Relaxed surfaces of MnFeSi2 (Fm-3m)

Miller indices refer to the conventional cell with roughly a = 5.5 Å. A slab's termination, or an adsorbate's site, needn't be the most stable one. Unless it was free, the lattice is the bulk crystal's, which may come from another functional.

A (110) slab (6 Fe, 6 Mn and 12 Si atoms, net moment 9.9 μB), relaxed in r2SCAN:
24
Lattice="3.8821 0 0 0 5.4901 0 0 0 23.9852" pbc="T T F"
Mn 0 0 6.938
Si 1.941 1.466 7.05
Si 1.941 4.024 7.05
Fe 0 2.745 7.172
Fe 1.941 0 8.982
Si 0 1.378 9.139
Mn 1.941 2.745 9.057
Si 0 4.112 9.139
Mn 0 0 11.013
Si 1.941 1.374 11.01
Fe 0 2.745 11.044
Si 1.941 4.116 11.01
Fe 1.941 0 12.941
Si 0 1.371 12.975
Mn 1.941 2.745 12.972
Si 0 4.119 12.975
Si 1.941 1.367 14.846
Si 1.941 4.123 14.846
Mn 0 0 14.928
Fe 0 2.745 15.003
Fe 1.941 0 16.813
Si 0 1.279 16.935
Si 0 4.211 16.935
Mn 1.941 2.745 17.047

A (331) slab (18 Fe, 18 Mn and 36 Si atoms, net moment 28.1 μB), relaxed in r2SCAN:
72
Lattice="7.7642 0 0 1.941 8.4608 0 0 0 25.6156" pbc="T T F"
Mn 1.936 8.38 7.139
Si 4.036 7.154 7.443
Si 7.608 7.153 7.452
Fe 1.93 5.877 7.79
Si 3.873 4.63 7.888
Fe 5.83 5.771 7.851
Si 7.769 4.573 7.966
Mn 1.993 3.134 8.187
Mn 5.764 3.12 8.221
Si 3.874 1.578 8.621
Si 7.769 1.772 8.741
Fe 1.903 0.497 8.957
Fe 5.86 0.513 8.958
Si 5.823 7.594 9.335
Si 1.939 7.587 9.479
Mn 3.869 6.258 9.638
Mn 7.775 6.278 9.65
Si 1.939 4.953 10.026
Si 5.823 4.956 10.038
Fe 3.874 3.54 10.089
Fe 7.771 3.579 10.171
Si 1.947 2.218 10.641
Si 5.817 2.211 10.644
Mn 3.878 0.901 10.873
Mn 7.768 0.922 10.924
Si 3.887 8.033 11.24
Si 7.758 8.033 11.243
Fe 1.948 6.699 11.599
Fe 5.815 6.707 11.565
Si 3.887 5.356 11.862
Si 7.759 5.361 11.855
Mn 1.958 4.004 12.134
Mn 5.808 3.998 12.124
Si 3.881 2.656 12.484
Si 7.766 2.675 12.479
Fe 1.953 1.337 12.81
Fe 5.811 1.335 12.806
Si 3.883 0.016 13.132
Si 9.703 8.458 13.137
Mn 3.897 7.135 13.492
Mn 7.747 7.129 13.482
Si 1.946 5.772 13.76
Si 5.818 5.777 13.753
Fe 7.757 4.434 14.016
Fe 3.89 4.426 14.051
Si 1.947 3.099 14.373
Si 5.818 3.099 14.376
Mn 7.761 1.75 14.692
Mn 3.886 1.771 14.742
Si 1.947 0.46 14.972
Si 5.817 0.454 14.975
Fe 1.934 7.554 15.445
Fe 5.831 7.593 15.526
Si 3.883 6.176 15.578
Si 7.766 6.18 15.59
Mn 1.93 4.855 15.965
Mn 5.837 4.874 15.977
Si 7.766 3.546 16.137
Si 3.882 3.539 16.28
Fe 1.904 2.159 16.657
Fe 5.861 2.175 16.658
Si 7.759 0.9 16.875
Si 3.89 1.094 16.995
Mn 3.941 8.013 17.395
Mn 7.712 7.999 17.428
Si 1.936 6.56 17.65
Si 5.833 6.503 17.728
Fe 7.775 5.256 17.826
Fe 3.875 5.362 17.765
Si 2.098 3.979 18.163
Si 5.669 3.978 18.173
Mn 7.769 2.753 18.476

A (111) slab (8 Fe, 8 Mn and 16 Si atoms, net moment 11 μB), relaxed in r2SCAN:
32
Lattice="3.8821 0 0 0 6.724 0 0 0 26.9588" pbc="T T F"
Mn 0 0.095 7.227
Si 0 2.429 7.897
Si 1.941 5.434 7.918
Fe 1.941 1.087 8.617
Fe 0 4.536 8.696
Si 1.941 3.372 9.448
Si 0 6.712 9.651
Mn 0 2.242 10.248
Mn 1.941 5.602 10.299
Si 1.941 1.125 11.091
Si 0 4.473 11.095
Fe 0 0.01 11.933
Fe 1.941 3.351 11.878
Si 0 2.249 12.672
Si 1.941 5.595 12.669
Mn 1.941 1.13 13.482
Mn 0 4.473 13.477
Si 0 0.008 14.29
Si 1.941 3.354 14.287
Fe 1.941 5.593 15.025
Fe 0 2.252 15.081
Si 1.941 1.131 15.864
Si 0 4.479 15.868
Mn 0 0.002 16.66
Mn 1.941 3.361 16.711
Si 1.941 5.615 17.308
Si 0 2.232 17.511
Fe 1.941 1.068 18.263
Fe 0 4.516 18.342
Si 0 0.169 19.041
Si 1.941 3.175 19.062
Mn 1.941 5.508 19.732

A (211) slab (10 Fe, 10 Mn and 20 Si atoms, net moment 17.7 μB), relaxed in r2SCAN:
40
Lattice="3.8821 0 0 0 9.5091 0 0 0 24.3659" pbc="T T F"
Si 1.941 0.892 6.825
Mn 1.941 3.312 6.914
Si 1.941 5.722 7.061
Fe 1.941 8.073 7.276
Fe 0 4.667 8.147
Mn 0 9.444 8.135
Si 0 2.367 8.247
Si 0 7.017 8.17
Fe 1.941 1.51 9.253
Mn 1.941 6.301 9.326
Si 1.941 3.939 9.424
Si 1.941 8.676 9.505
Mn 0 3.119 10.462
Si 0 5.512 10.47
Fe 0 7.893 10.475
Si 0 0.783 10.551
Mn 1.941 0.01 11.628
Si 1.941 2.377 11.633
Fe 1.941 4.742 11.603
Si 1.941 7.123 11.625
Si 0 3.962 12.733
Mn 0 6.329 12.738
Si 0 8.726 12.741
Fe 0 1.597 12.763
Si 1.941 5.556 13.815
Si 1.941 0.828 13.896
Mn 1.941 3.22 13.904
Fe 1.941 7.955 13.891
Si 0 2.4 14.942
Si 0 7.173 14.861
Mn 0 0.038 15.04
Fe 0 4.829 15.112
Si 1.941 3.972 16.119
Fe 1.941 1.672 16.219
Mn 1.941 6.405 16.231
Si 1.941 8.831 16.196
Fe 0 7.775 17.09
Si 0 0.617 17.305
Mn 0 3.028 17.452
Si 0 5.448 17.541
